Relaxed structures from a DFT study of an O vacancy near the interface of Al2O3 on cation-terminated In0.5Ga0.5As(001)

They can include metastable forms and reference structures, such as a clean host or a free molecule. Learned potentials proposed many of the starting structures, and made any amorphous part.

A periodic cell (Al58As48Ga28H2In28O97, charge +2), relaxed in r2SCAN:
261
Lattice="11.849 0 0 0 11.7451 0 0.4268 0.5867 31.418" pbc="T T T"
In 0.395 0.112 0.128
O 7.842 10.55 0.051
Ga 9.085 3.156 0.206
Ga 2.581 3.28 0.244
In 6.112 0.035 0.382
In 11.334 6.665 0.372
Ga 2.929 9.147 0.773
Ga 8.942 9.305 0.891
As 4.324 4.715 1.483
As 7.601 1.784 1.643
As 10.247 4.719 1.729
As 7.503 7.469 1.722
As 1.551 7.486 1.789
As 1.627 1.673 1.86
As 4.417 10.611 1.941
As 10.516 10.776 1.934
In 5.895 3.259 3.067
In 11.882 3.223 3.196
Ga 3.085 6.089 3.182
Ga 8.98 0.368 3.258
Ga 8.84 6.069 3.266
In 5.979 8.971 3.282
In 0.087 9.11 3.338
Ga 2.992 0.33 3.373
As 1.692 4.65 4.645
As 7.615 10.534 4.632
As 4.446 1.783 4.696
As 10.276 1.835 4.734
As 7.483 4.619 4.69
As 4.321 7.59 4.715
As 10.281 7.566 4.664
As 1.686 10.549 4.792
In 6.021 0.249 6.143
In 11.93 6.131 6.131
Ga 8.955 9.071 6.136
In 11.881 0.31 6.173
Ga 3.04 3.212 6.159
Ga 8.897 3.232 6.2
In 5.958 6.138 6.177
Ga 3.022 9.077 6.232
As 7.581 1.725 7.649
As 1.669 1.756 7.622
As 4.38 4.666 7.641
As 10.315 4.681 7.615
As 1.648 7.599 7.642
As 7.58 7.624 7.608
As 10.304 10.539 7.608
As 4.416 10.55 7.636
Ga 3.034 0.276 9.084
Ga 8.961 0.256 9.098
In 5.991 3.211 9.114
In 11.909 3.21 9.104
Ga 3.024 6.132 9.094
Ga 8.964 6.162 9.07
In 5.995 9.077 9.117
In 11.894 9.081 9.098
As 7.613 4.701 10.547
As 1.652 10.557 10.54
As 4.392 1.737 10.56
As 10.334 1.714 10.568
As 1.649 4.702 10.559
As 4.407 7.57 10.561
As 10.326 7.589 10.569
As 7.606 10.537 10.569
In 6.042 0.309 12.02
Ga 3.02 3.227 11.986
Ga 8.986 3.231 11.999
Ga 3.001 9.044 11.958
Ga 8.956 9.044 12.021
In 11.931 0.259 12.07
In 6.038 6.149 12.069
In 11.931 6.152 12.079
As 4.392 10.51 13.346
As 1.654 1.82 13.48
As 7.63 1.813 13.48
As 4.408 4.649 13.472
As 10.364 4.636 13.535
As 1.668 7.649 13.541
As 10.307 10.49 13.491
As 7.653 7.591 13.57
Ga 3.074 12.018 14.739
Ga 8.999 0.306 14.884
Ga 3.054 6.115 14.913
In 5.997 9.158 14.878
In 5.97 3.195 14.989
Ga 9.016 6.053 15.038
In 11.814 9.006 15.044
In 11.945 3.229 15.101
As 1.61 10.708 16.206
As 4.505 1.474 16.324
As 4.511 7.564 16.339
As 7.476 10.774 16.307
As 10.377 1.6 16.494
As 7.657 4.529 16.508
As 1.789 4.712 16.493
As 10.385 7.438 16.651
Ga 2.916 9.044 17.362
Ga 8.781 9.113 17.471
Ga 3.099 2.915 17.636
In 6.431 6.448 17.732
In 0.449 0.528 18
Ga 8.899 2.838 18.009
O 1.562 7.978 18.151
In 6.114 0.43 18.261
In 0.454 6.196 18.262
O 7.4 8.158 18.372
O 1.659 2.144 18.617
O 7.883 1.51 18.953
O 4.385 3.285 18.97
H 9.652 3.728 19.036
O 2.879 10.01 19.053
O 8.813 10.147 19.123
O 3.557 6.018 19.437
O 4.384 0.698 19.608
Al 1.428 8.999 19.555
O 6.226 5.739 19.745
Al 7.271 9.304 19.723
O 5.779 10.236 19.691
O 0.766 4.672 19.764
Al 4.707 4.791 19.765
O 11.616 9.387 19.898
O 11.675 11.82 19.934
Al 1.201 3.004 20.086
Al 10.261 10.647 20.11
Al 4.096 10.781 20.112
O 11.797 6.989 20.506
Al 4.388 2.23 20.598
Al 8.069 1.468 20.765
O 11.513 2.555 20.848
O 6.313 2.169 20.948
Al 3.199 6.819 20.879
O 2.333 8.306 20.918
O 2.651 2.99 21.121
O 9.636 0.489 21.151
Al 6.372 6.661 21.247
O 7.327 8.175 21.161
Al 0.519 5.555 21.256
O 4.84 4.046 21.408
Al 11.119 8.38 21.387
O 9.687 9.542 21.418
Al 11.468 0.879 21.616
O 8.611 3.095 21.551
O 4.729 7.072 21.834
O 3.242 10.635 21.753
O 2.22 5.712 21.903
O 7.403 11.883 21.926
Al 10.349 3.339 21.978
Al 6.755 3.647 21.96
O 4.324 1.187 22.193
O 11.056 4.949 22.311
O 1.281 0.938 22.39
Al 3.152 4.19 22.437
O 7.014 5.433 22.367
Al 8.574 8.532 22.431
Al 2.255 9.266 22.404
Al 6.016 1.047 22.57
O 10.024 7.44 22.606
O 0.467 9.084 22.591
Al 9.043 11.469 22.8
Al 2.892 12.095 22.851
O 10.924 11.451 23.09
O 11.059 2.334 23.268
O 6.55 2.627 23.406
Al 4.191 6.857 23.545
O 4.207 5.074 23.645
Al 10.447 6.061 23.633
O 3.066 8.217 23.61
O 1.729 3.777 23.666
O 8.642 9.901 23.657
Al 1.084 2.087 23.791
Al 11.974 10.302 23.842
O 7.703 7.65 23.907
O 8.849 1.114 23.967
Al 7.467 5.904 24.031
O 1.988 10.489 24.03
O 9.065 5.095 24.265
O 6.155 12.059 24.345
O 2.81 1.391 24.355
O 12.057 6.344 24.483
Al 7.32 1.652 24.632
Al 10.354 1.613 24.858
Al 1.389 5.019 24.898
Al 8.767 8.71 24.95
O 5.054 7.026 25.046
Al 2.923 9.303 25.012
O 12.13 1.391 25.232
O 6.761 4.924 25.303
O 11.197 9.504 25.26
Al 4.788 5.063 25.393
O 9.849 7.336 25.393
O 4.659 9.697 25.496
O 2.853 5.621 25.643
Al 11.793 7.768 25.644
Al 8.53 4.069 25.72
O 10.208 3.229 25.777
Al 5.69 11.246 25.827
Al 3.58 1.758 25.891
O 4.519 3.288 26.032
O 7.775 2.464 26.096
O 1.73 8.454 26.093
O 9.756 12.15 26.238
Al 5.298 8.222 26.372
O 0.943 4.309 26.47
O 8.676 9.526 26.502
O 4.461 12.154 26.597
Al 10.364 10.492 26.702
Al 0.726 1.077 26.883
O 6.818 7.353 26.942
Al 9.684 6.586 27.005
Al 11.309 3.609 27.14
O 11.442 6.791 27.131
O 12.11 11.186 27.15
O 6.855 11.945 27.098
O 2.325 1.683 27.168
Al 8.43 1.139 27.3
O 9.024 4.962 27.253
Al 2.608 5.095 27.313
O 4.704 5.485 27.256
O 4.033 8.125 27.721
Al 4.935 3.721 27.798
Al 2.291 8.155 27.758
Al 7.758 8.708 27.848
O 11.498 2.03 27.918
O 6.078 9.461 27.88
Al 6.175 6.095 28.012
O 10.751 9.479 28.245
O 1.942 6.492 28.272
O 8.984 7.39 28.346
Al 5.368 12.255 28.309
O 3.17 3.852 28.399
O 6.603 4.426 28.391
O 8.942 2.522 28.528
O 4.952 2.188 28.592
Al 12.107 6.153 28.632
O 11.617 4.476 28.748
O 9.161 11.919 28.743
Al 3.061 2.022 28.83
Al 8.298 4.119 28.763
O 1.781 9.553 28.792
Al 12.071 10.495 28.755
Al 5.124 8.569 29.1
O 3.666 11.947 29.078
Al 10.402 1.422 29.241
O 8.285 9.362 29.424
O 5.985 7.054 29.523
Al 9.957 8.433 29.476
Al 2.982 10.529 29.719
Al 8.022 11.04 29.735
O 6.426 11.827 29.735
O 11.34 7.156 29.769
O 11.588 11.804 29.827
O 1.651 2.103 29.939
Al 0.535 3.479 30.069
O 4.171 9.35 30.332
O 8.421 4.755 30.43
O 10.81 2.656 30.621
H 4.051 3.135 30.753
O 1.429 4.637 31.027
O 10.404 8.883 31.157
O 2.158 10.819 31.226
In 6.827 6.263 31.399

A periodic cell (Al58As48Ga28H2In28O97), relaxed in r2SCAN:
261
Lattice="11.849 0 0 0 11.7451 0 0.4268 0.5867 31.418" pbc="T T T"
In 0.466 0.09 0.037
Ga 9.104 3.12 0.1
O 7.88 10.568 0.08
Ga 2.676 3.301 0.24
In 11.437 6.611 0.291
In 6.153 0.058 0.409
Ga 2.93 9.164 0.847
Ga 8.974 9.268 0.833
As 4.396 4.746 1.498
As 7.657 1.798 1.65
As 10.266 4.705 1.658
As 7.536 7.458 1.728
As 1.685 1.654 1.813
As 1.564 7.473 1.833
As 10.551 10.772 1.87
As 4.446 10.638 1.982
In 0.068 3.215 3.115
In 5.938 3.272 3.062
Ga 9.035 0.363 3.219
Ga 3.124 6.085 3.184
Ga 8.891 6.076 3.234
In 6.015 8.968 3.267
In 0.094 9.122 3.314
Ga 3.025 0.349 3.38
As 1.707 4.638 4.627
As 7.65 10.541 4.619
As 4.476 1.804 4.708
As 10.324 1.841 4.708
As 7.533 4.631 4.686
As 4.354 7.6 4.724
As 10.309 7.574 4.668
As 1.704 10.554 4.786
In 6.052 0.253 6.126
In 0.112 6.132 6.111
Ga 8.974 9.079 6.128
In 11.907 0.318 6.16
Ga 3.057 3.224 6.153
Ga 8.938 3.233 6.178
In 5.993 6.143 6.166
Ga 3.045 9.087 6.223
As 7.606 1.736 7.641
As 1.686 1.766 7.627
As 4.399 4.682 7.64
As 10.339 4.693 7.613
As 1.666 7.607 7.64
As 7.599 7.636 7.616
As 4.436 10.566 7.635
As 10.322 10.554 7.609
Ga 3.051 0.289 9.084
Ga 8.975 0.27 9.097
In 6.006 3.217 9.103
In 11.924 3.221 9.103
Ga 3.04 6.148 9.094
Ga 8.982 6.171 9.069
In 6.007 9.089 9.116
In 11.907 9.088 9.091
As 7.62 4.713 10.547
As 1.658 10.571 10.54
As 10.341 1.733 10.576
As 4.403 1.756 10.569
As 1.659 4.719 10.565
As 4.414 7.588 10.57
As 10.336 7.603 10.578
As 7.614 10.554 10.576
In 6.046 0.322 12.031
Ga 3.027 3.248 11.996
Ga 8.987 3.249 12.009
Ga 3 9.062 11.965
Ga 8.959 9.06 12.03
In 11.934 0.271 12.074
In 6.043 6.159 12.072
In 11.936 6.163 12.093
As 4.387 10.527 13.357
As 1.65 1.842 13.485
As 7.626 1.837 13.493
As 4.409 4.674 13.489
As 10.31 10.505 13.501
As 10.353 4.661 13.552
As 7.647 7.608 13.576
As 1.665 7.671 13.555
Ga 3.07 0.299 14.749
Ga 8.986 0.315 14.891
Ga 3.052 6.144 14.936
In 5.978 9.157 14.892
In 5.964 3.217 15.016
In 11.929 3.241 15.114
Ga 9.013 6.092 15.067
In 11.805 9.018 15.073
As 1.608 10.73 16.212
As 4.493 1.493 16.339
As 7.45 10.786 16.302
As 4.499 7.585 16.389
As 10.357 1.608 16.502
As 7.639 4.571 16.532
As 1.768 4.74 16.495
As 10.373 7.466 16.685
Ga 2.904 9.084 17.411
Ga 8.75 9.143 17.501
Ga 3.076 2.941 17.636
In 6.42 6.474 17.808
In 0.423 0.518 18.016
Ga 8.867 2.853 18.009
O 1.526 8.04 18.154
In 6.089 0.415 18.282
In 0.492 6.224 18.311
O 7.396 8.183 18.422
O 1.625 2.152 18.585
O 7.835 1.54 18.939
O 4.351 3.365 18.949
H 9.637 3.73 19.032
O 2.83 10.055 19.094
O 8.745 10.22 19.107
O 3.37 6.055 19.516
O 4.361 0.732 19.614
Al 1.367 9.03 19.587
O 5.741 10.274 19.685
O 0.727 4.653 19.76
Al 4.582 4.874 19.795
O 6.08 5.857 19.802
Al 7.239 9.33 19.779
O 11.517 9.374 19.834
O 11.662 11.802 19.947
Al 1.167 2.989 20.071
Al 10.199 10.675 20.116
Al 4.059 10.816 20.154
O 11.773 6.977 20.46
Al 4.399 2.287 20.582
Al 8.015 1.529 20.758
O 11.481 2.538 20.823
O 6.292 2.271 20.94
Al 3.092 6.838 21.007
O 2.258 8.347 20.953
O 9.588 0.533 21.118
O 2.621 2.964 21.079
Al 0.457 5.538 21.248
O 7.186 8.242 21.232
Al 11.013 8.362 21.326
O 4.757 4.076 21.393
Al 6.193 6.736 21.367
O 9.585 9.54 21.364
O 8.579 3.14 21.537
Al 11.447 0.878 21.626
O 3.206 10.64 21.809
O 7.358 11.969 21.919
Al 10.314 3.316 21.955
Al 6.742 3.74 21.981
O 2.119 5.676 21.988
O 4.549 6.955 21.981
O 4.321 1.239 22.171
O 10.964 4.939 22.244
O 1.274 0.948 22.373
Al 3.103 4.122 22.427
O 6.926 5.513 22.422
O 9.923 7.438 22.506
Al 8.499 8.597 22.483
O 0.335 9.07 22.52
Al 2.156 9.269 22.479
Al 5.996 1.115 22.629
Al 8.997 11.568 22.803
Al 2.899 12.137 22.801
O 10.882 11.47 23.022
O 11.038 2.337 23.249
O 6.515 2.718 23.422
Al 10.285 6.051 23.518
O 1.668 3.742 23.603
O 2.904 8.126 23.633
O 8.615 10.027 23.644
O 4.207 4.798 23.718
Al 1.072 2.065 23.792
Al 11.79 10.229 23.818
Al 3.892 6.622 23.851
O 8.836 1.215 23.961
O 7.776 7.795 23.961
Al 7.196 6.133 24.132
O 1.758 10.328 24.095
O 8.934 5.221 24.255
O 2.811 1.264 24.362
O 11.814 6.337 24.425
O 6.158 12.172 24.367
O 5.428 7.01 24.627
Al 7.309 1.739 24.66
Al 1.251 5.106 24.708
Al 10.333 1.704 24.894
Al 8.796 8.909 25.038
Al 2.431 8.995 25.102
O 12.112 1.458 25.231
Al 5.084 4.49 25.215
O 2.666 5.985 25.246
O 10.889 9.524 25.199
O 6.801 4.819 25.269
O 9.675 7.428 25.579
Al 8.543 4.152 25.683
Al 11.516 7.67 25.735
O 10.263 3.375 25.77
Al 5.532 8.437 25.774
Al 6.033 11.064 25.81
Al 3.701 1.406 25.889
O 4.664 2.941 25.966
O 7.837 2.536 26.092
O 9.766 0.505 26.25
O 1.255 8.341 26.215
O 3.747 8.725 26.214
O 1.1 4.288 26.287
O 8.629 9.658 26.642
O 4.582 11.785 26.563
Al 0.752 1.045 26.839
O 4.577 5.322 26.825
Al 10.302 10.552 26.762
Al 2.675 5.105 26.996
O 6.6 7.544 27.001
O 12.104 11.16 27.038
O 2.407 1.473 27.132
Al 11.47 3.674 27.07
O 11.252 6.467 27.088
Al 9.495 6.556 27.1
O 6.96 12.012 27.137
Al 8.455 1.244 27.344
O 8.765 4.99 27.266
Al 2.671 8.086 27.593
Al 4.894 3.652 27.738
O 11.555 2.067 27.851
O 1.986 6.446 27.978
Al 5.641 6.358 28.016
Al 7.653 8.792 27.986
O 3.148 3.807 28.194
O 10.858 9.435 28.204
Al 5.443 12.09 28.306
O 6.302 4.617 28.433
O 8.922 7.432 28.435
O 4.215 7.536 28.411
O 4.952 2.084 28.472
Al 12.205 6.165 28.507
O 6.106 9.714 28.46
O 8.829 2.6 28.568
Al 0.401 10.404 28.609
Al 8.031 4.17 28.716
O 11.809 4.46 28.692
O 1.999 9.52 28.671
O 9.265 11.974 28.748
Al 3.118 1.94 28.759
O 3.747 11.896 29.149
Al 10.525 1.421 29.194
Al 5.24 8.548 29.423
Al 10.022 8.454 29.449
O 8.469 9.462 29.473
O 6.272 7.112 29.675
O 11.482 7.171 29.689
Al 8.075 11.112 29.735
O 11.758 11.769 29.688
Al 3.063 10.461 29.752
O 6.557 12.04 29.784
O 1.75 2.112 29.913
Al 0.657 3.501 30.03
O 8.338 4.716 30.422
O 10.899 2.656 30.564
O 4.208 9.358 30.578
H 4.145 3.242 30.688
O 1.503 4.636 31.062
O 10.464 8.796 31.173
O 2.151 10.758 31.228
In 6.959 6.208 31.39

A periodic cell (Al58As48Ga28H2In28O97, charge +2), relaxed in HSE06:
261
Lattice="11.849 0 0 0 11.7451 0 0.4268 0.5867 31.418" pbc="T T T"
In 6.445 5.638 0.043
In 0.481 0.043 0.148
O 7.875 10.539 0.123
Ga 9.054 3.131 0.16
Ga 2.656 3.335 0.29
In 11.357 6.615 0.303
In 6.118 11.7 0.505
Ga 2.933 9.081 0.809
Ga 8.949 9.246 0.916
As 4.383 4.716 1.558
As 7.613 1.758 1.657
As 10.249 4.691 1.688
As 1.69 1.653 1.841
As 1.533 7.428 1.81
As 7.506 7.433 1.773
As 10.551 10.734 1.918
As 4.406 10.538 2.015
In 5.926 3.228 3.107
Ga 9.015 0.344 3.246
In 0.05 3.193 3.15
Ga 3.088 6.061 3.219
Ga 8.874 6.044 3.275
In 5.994 8.922 3.337
In 0.106 9.075 3.344
Ga 3.005 0.305 3.405
As 1.683 4.609 4.648
As 7.636 10.514 4.633
As 4.466 1.756 4.72
As 10.311 1.814 4.72
As 7.513 4.597 4.707
As 10.305 7.543 4.679
As 4.327 7.556 4.756
As 1.685 10.522 4.808
In 6.046 0.222 6.15
In 0.098 6.103 6.136
Ga 8.969 9.051 6.141
In 11.891 0.29 6.176
Ga 3.045 3.187 6.166
Ga 8.927 3.205 6.2
In 5.977 6.105 6.192
Ga 3.032 9.06 6.251
As 1.671 1.734 7.629
As 7.596 1.706 7.649
As 4.39 4.643 7.647
As 10.334 4.663 7.621
As 7.586 7.607 7.613
As 4.434 10.536 7.643
As 10.317 10.525 7.613
As 1.651 7.578 7.65
Ga 8.973 0.241 9.101
Ga 3.045 0.263 9.085
In 6.002 3.188 9.108
In 11.921 3.194 9.106
Ga 3.036 6.119 9.098
Ga 8.974 6.145 9.069
In 6.006 9.061 9.119
In 11.901 9.066 9.095
As 7.611 4.688 10.539
As 1.653 10.546 10.535
As 4.405 1.725 10.562
As 10.345 1.705 10.57
As 1.654 4.689 10.561
As 4.417 7.562 10.564
As 10.335 7.579 10.567
As 7.609 10.525 10.57
In 6.049 0.296 12.016
Ga 3.031 3.22 11.983
Ga 8.987 3.224 11.989
Ga 3.004 9.041 11.953
Ga 8.96 9.034 12.018
In 11.941 0.251 12.062
In 6.046 6.138 12.059
In 11.939 6.147 12.069
As 4.401 10.505 13.344
As 1.66 1.813 13.474
As 7.624 1.811 13.472
As 10.358 4.645 13.517
As 4.418 4.65 13.468
As 1.667 7.647 13.533
As 10.319 10.484 13.479
As 7.647 7.585 13.562
Ga 3.088 12.019 14.736
Ga 8.991 0.29 14.858
Ga 3.063 6.127 14.903
In 5.982 9.133 14.871
In 5.979 3.202 14.98
Ga 9.021 6.067 15.03
In 11.821 9.009 15.035
In 11.933 3.232 15.059
As 1.634 10.697 16.193
As 4.504 1.504 16.329
As 7.449 10.768 16.276
As 10.37 1.608 16.448
As 4.508 7.556 16.364
As 7.646 4.553 16.502
As 1.764 4.723 16.455
As 10.39 7.447 16.638
Ga 2.923 9.052 17.404
Ga 8.748 9.1 17.436
Ga 3.081 2.959 17.613
In 6.422 6.439 17.778
In 0.458 0.549 17.909
Ga 8.88 2.845 17.953
In 6.091 0.422 18.23
In 0.485 6.217 18.235
O 1.553 8.007 18.155
O 7.375 8.162 18.362
O 1.661 2.142 18.591
O 7.834 1.536 18.898
O 4.327 3.411 18.963
H 9.651 3.704 19
O 2.866 10.014 19.093
O 8.773 10.153 19.062
O 4.368 0.744 19.628
O 3.417 6.141 19.603
Al 1.407 8.978 19.591
O 0.767 4.654 19.717
Al 7.236 9.319 19.694
O 5.767 10.304 19.67
Al 4.577 4.916 19.803
O 6.097 5.858 19.808
O 11.567 9.367 19.847
O 11.68 11.775 19.818
Al 10.227 10.63 20.029
Al 1.212 3.002 20.057
Al 4.073 10.82 20.131
O 11.84 6.997 20.438
Al 4.381 2.322 20.54
Al 8.062 1.546 20.694
O 11.531 2.5 20.823
O 6.301 2.311 20.87
O 9.605 0.486 21.005
O 2.303 8.376 20.996
O 2.653 3.036 21.093
Al 3.162 6.89 21.11
Al 0.55 5.559 21.186
O 7.206 8.264 21.171
Al 11.052 8.356 21.304
O 9.621 9.544 21.343
O 4.798 4.141 21.418
Al 6.203 6.782 21.353
Al 11.525 0.796 21.454
O 8.654 3.137 21.47
Al 6.775 3.829 21.794
O 3.218 10.684 21.815
Al 10.388 3.308 21.928
O 2.16 5.701 22.02
O 7.415 12.117 21.987
O 4.617 7.026 22.101
O 4.323 1.336 22.181
O 11.044 4.942 22.151
O 1.286 1.001 22.324
O 7.042 5.552 22.326
Al 8.512 8.576 22.409
Al 3.167 4.191 22.457
O 9.937 7.412 22.474
O 0.342 9.028 22.537
Al 2.156 9.309 22.494
Al 5.999 1.275 22.561
Al 9.09 11.495 22.67
Al 2.904 0.45 22.751
O 10.961 11.455 22.866
O 6.633 2.906 23.279
O 11.11 2.527 23.353
Al 10.387 6.006 23.418
O 8.618 9.999 23.569
Al 1.048 2.109 23.749
O 1.772 3.755 23.659
O 2.833 8.18 23.7
O 4.262 4.912 23.814
Al 11.765 10.223 23.765
O 9.109 1.143 23.854
O 7.76 7.749 23.889
Al 7.501 6.027 23.988
Al 3.91 6.761 24.027
O 1.698 10.399 24.077
Al 7.643 1.868 24.223
O 9.071 5.13 24.208
O 2.785 1.282 24.339
O 6.281 0.752 24.36
O 11.829 6.303 24.417
Al 1.277 5.096 24.74
Al 10.418 1.744 24.919
O 5.127 7.421 25.034
Al 8.796 8.883 24.955
Al 2.357 9.12 25.116
O 12.144 1.426 25.227
Al 5.183 4.473 25.235
O 6.869 4.924 25.212
O 10.836 9.543 25.15
O 2.637 6.008 25.359
O 9.655 7.414 25.559
Al 8.56 4.146 25.709
Al 11.485 7.607 25.696
Al 3.497 1.401 25.905
O 7.759 2.483 25.861
O 10.219 3.332 25.875
Al 6.051 1.226 26.032
O 4.885 2.792 25.981
O 1.181 8.337 26.18
O 9.756 0.518 26.301
O 1.061 4.293 26.322
O 3.524 9.169 26.39
Al 5.145 8.329 26.529
O 8.557 9.649 26.541
O 4.661 12.048 26.578
Al 10.265 10.522 26.695
O 4.628 5.197 26.837
Al 0.664 1.015 26.862
Al 2.641 5.146 27.03
O 12.062 11.123 27.048
Al 11.455 3.67 27.147
O 11.222 6.459 27.093
Al 9.464 6.577 27.097
O 6.715 7.383 27.061
O 2.306 1.485 27.168
O 8.713 5.026 27.259
O 6.929 0.682 27.436
Al 8.574 1.309 27.447
Al 2.468 8.162 27.553
Al 4.857 3.637 27.85
O 11.522 2.045 27.895
Al 7.661 8.755 27.874
Al 5.762 6.214 28.015
O 1.951 6.488 28.041
O 4.265 7.529 28.036
O 5.913 9.495 27.99
O 3.103 3.799 28.158
O 10.722 9.493 28.215
O 8.913 7.441 28.445
Al 5.354 12.12 28.428
O 8.853 2.714 28.495
O 6.32 4.534 28.472
Al 12.153 6.178 28.541
O 4.86 2.105 28.642
Al 12.147 10.397 28.64
O 11.789 4.468 28.744
O 1.854 9.479 28.723
Al 3.024 1.94 28.806
Al 8.062 4.221 28.769
O 9.239 12.077 28.905
O 3.638 11.858 29.088
Al 10.62 1.381 29.316
Al 5.178 8.483 29.28
O 8.28 9.48 29.388
Al 9.939 8.475 29.463
O 6.078 7.019 29.689
O 11.435 7.215 29.691
Al 2.975 10.431 29.731
O 11.778 11.747 29.745
Al 8.057 11.129 29.805
O 1.683 2.12 29.949
O 6.398 11.768 29.877
Al 0.617 3.521 30.119
O 4.158 9.29 30.42
O 8.311 4.753 30.464
O 10.869 2.668 30.611
H 4.076 3.309 30.665
O 1.479 4.661 31.106
O 10.361 8.806 31.161
O 2.169 10.736 31.244
